Relaxed structures: Pm-3m RbCaF3(110) on R-3m CdCN2(01-12)

2 cells of RbCaF3(110) on 3 of CdCN2(01-12), with [1-10] along [20-2-1]; the film is strained by +2.9% and −2.5% in the plane and −0.4% along its normal. The learned potential PET-MAD placed the film on the substrate, for up to three pairs of terminations. DFT then relaxed up to 6 Å on each side of the interface, with the rest of the substrate held and the rest of the film rigid, and the same atoms of each slab alone.

The interface (21 C, 12 Ca, 21 Cd, 36 F, 42 N and 12 Rb atoms), relaxed in r2SCAN+rVV10:
144
Lattice="3.5329 5.2726 0 -7.0657 5.2726 0 0 0 50.4" pbc="T T F"
N -1.763 1.879 6.757
N -5.296 7.151 6.757
N -1.763 7.151 6.757
C -5.296 5.977 7.069
C -1.764 5.977 7.069
C 1.769 5.977 7.069
Cd -3.53 3.27 7.156
Cd 0.003 3.27 7.156
Cd -3.53 8.543 7.156
N -5.297 4.783 7.407
N -1.764 4.783 7.407
N 1.769 4.783 7.407
N -3.534 3.132 9.508
N -0.001 3.132 9.508
N -3.534 8.405 9.508
Cd -5.3 4.621 9.845
Cd -1.767 4.621 9.845
Cd 1.765 4.621 9.845
C 0 1.978 9.916
C -3.533 7.251 9.916
C 0 7.251 9.916
N 0.001 0.822 10.323
N -3.532 6.094 10.323
N 0.001 6.095 10.323
N -5.299 4.309 12.206
N -1.766 4.309 12.206
N 1.766 4.309 12.206
Cd 0 0.538 12.682
C -1.766 3.175 12.682
C 1.766 3.174 12.682
Cd -3.533 5.811 12.682
Cd 0 5.811 12.682
C -1.766 8.447 12.682
N -1.766 2.04 13.158
N -5.299 7.313 13.158
N -1.766 7.313 13.158
N 0 0.22 15.027
N -3.533 5.492 15.027
N 0 5.492 15.027
Cd -1.766 1.722 15.503
C -3.533 4.358 15.503
C 0 4.358 15.503
Cd -5.299 6.994 15.503
Cd -1.766 6.994 15.503
C -3.533 9.631 15.503
N -3.533 3.224 15.979
N 0 3.224 15.979
N -3.533 8.496 15.979
N -1.766 1.403 17.849
N -5.299 6.676 17.849
N -1.766 6.676 17.849
Cd -3.533 2.905 18.325
Cd 0 2.905 18.325
C -5.299 5.542 18.325
C -1.766 5.542 18.325
C 1.766 5.542 18.325
Cd -3.533 8.178 18.325
N -5.299 4.408 18.8
N -1.766 4.407 18.8
N 1.766 4.407 18.8
N -0.06 2.632 20.686
N -3.5 7.871 20.687
N 0.02 7.889 20.711
C -0.042 1.473 21.109
Cd -1.772 4.116 21.096
Cd -5.28 4.163 21.15
C -3.467 6.727 21.136
C -0.024 6.736 21.136
Cd 1.756 4.08 21.156
N -0.014 0.325 21.524
N -3.454 5.587 21.594
N -0.057 5.587 21.562
N 1.628 3.836 23.449
N -5.216 4.074 23.512
C -1.774 8.131 23.769
Cd -0.029 0.049 23.948
Cd 0.019 5.535 23.926
N -1.637 1.635 23.998
C 1.641 2.729 23.988
N -1.849 6.952 24.002
Cd -3.533 5.498 24.062
C -1.682 2.819 24.274
N -1.737 4.027 24.561
N -5.399 6.913 24.559
F -3.74 9.322 25.895
F -0.043 6.234 26.068
F -3.326 5.81 26.575
Ca -4.797 7.529 26.893
Ca -1.35 4.752 26.977
Rb -1.327 8.59 27.017
Rb -1.222 0.916 27.218
F 0.379 3.362 27.233
F -2.356 3.315 28.369
F -5.692 6.021 28.406
F -0.8 6.005 28.745
F -3.874 8.48 28.659
Rb 0.422 3.457 30.132
F 2.166 6.04 30.053
Ca 0.38 7.377 30.084
Ca -3.084 10.023 30.062
Rb -3.189 6.066 30.191
F -1.277 8.804 30.192
F -2.234 3.437 31.641
F -5.767 6.074 31.641
F -0.467 6.074 31.641
F -4 8.71 31.641
F 0.416 3.437 33.204
Ca -1.351 4.755 33.204
F -3.117 6.074 33.204
Rb 2.182 6.074 33.204
Ca -4.883 7.392 33.204
Rb -1.351 8.71 33.204
F -2.234 3.437 34.767
F -5.767 6.074 34.767
F -0.467 6.074 34.767
F -4 8.71 34.767
Rb 0.416 3.437 36.331
Rb -3.117 6.074 36.331
F 2.182 6.074 36.331
Ca 0.416 7.392 36.331
F -1.351 8.71 36.331
Ca -3.117 10.028 36.331
F -2.234 3.437 37.894
F -5.767 6.074 37.894
F -0.467 6.074 37.894
F -4 8.71 37.894
Rb 2.153 6.054 39.387
Rb -1.38 8.691 39.387
F 0.442 3.459 39.459
Ca -1.352 4.739 39.48
F -3.091 6.096 39.459
Ca -4.885 7.375 39.48
F -2.374 3.217 40.771
F -5.907 5.854 40.771
F -0.522 5.949 41.195
F -4.055 8.585 41.195
Rb 0.432 3.388 42.503
Rb -3.1 6.024 42.503
Ca 0.484 7.463 42.571
Ca -3.049 10.099 42.571
F 2.011 5.818 42.723
F -1.522 8.454 42.723
F -2.003 3.762 43.596
F -5.536 6.398 43.596

The strained slab of Pm-3m RbCaF3(110) alone (12 Ca, 36 F and 12 Rb atoms), relaxed in r2SCAN+rVV10:
60
Lattice="3.5329 5.2726 0 -7.0657 5.2726 0 0 0 30.72" pbc="T T F"
F -0.246 6.392 6.556
F -3.777 9.025 6.553
F 0.253 3.205 7.455
F -3.278 5.843 7.463
Ca -1.293 4.828 7.572
Rb 2.19 6.02 7.607
Ca -4.827 7.465 7.571
Rb -1.344 8.659 7.611
F -2.296 3.311 8.945
F -5.83 5.949 8.946
F -0.608 5.842 9.375
F -4.149 8.486 9.373
Rb 0.373 3.409 10.745
Rb -3.154 6.053 10.748
F 2.203 6.094 10.68
Ca 0.408 7.373 10.656
F -1.337 8.721 10.674
Ca -3.126 10.01 10.656
F -2.239 3.433 12.238
F -5.772 6.069 12.238
F -0.472 6.069 12.238
F -4.005 8.706 12.238
F 0.411 3.433 13.801
Ca -1.355 4.751 13.801
F -3.122 6.069 13.801
Rb 2.177 6.069 13.801
Ca -4.888 7.387 13.801
Rb -1.355 8.706 13.801
F -2.239 3.433 15.364
F -5.772 6.069 15.364
F -0.472 6.069 15.364
F -4.005 8.706 15.364
Rb 0.411 3.433 16.927
Rb -3.122 6.069 16.927
F 2.177 6.069 16.927
Ca 0.411 7.387 16.927
F -1.355 8.706 16.927
Ca -3.122 10.024 16.927
F -2.239 3.433 18.49
F -5.772 6.069 18.49
F -0.472 6.069 18.49
F -4.005 8.706 18.49
Rb 2.148 6.05 19.983
Rb -1.385 8.686 19.983
F 0.437 3.455 20.055
Ca -1.357 4.734 20.077
F -3.096 6.091 20.055
Ca -4.889 7.371 20.077
F -2.379 3.213 21.368
F -5.912 5.849 21.368
F -0.527 5.945 21.792
F -4.06 8.581 21.792
Rb 0.428 3.383 23.1
Rb -3.105 6.019 23.1
Ca 0.479 7.458 23.168
Ca -3.054 10.095 23.168
F 2.006 5.814 23.319
F -1.527 8.45 23.319
F -2.008 3.758 24.192
F -5.541 6.394 24.192
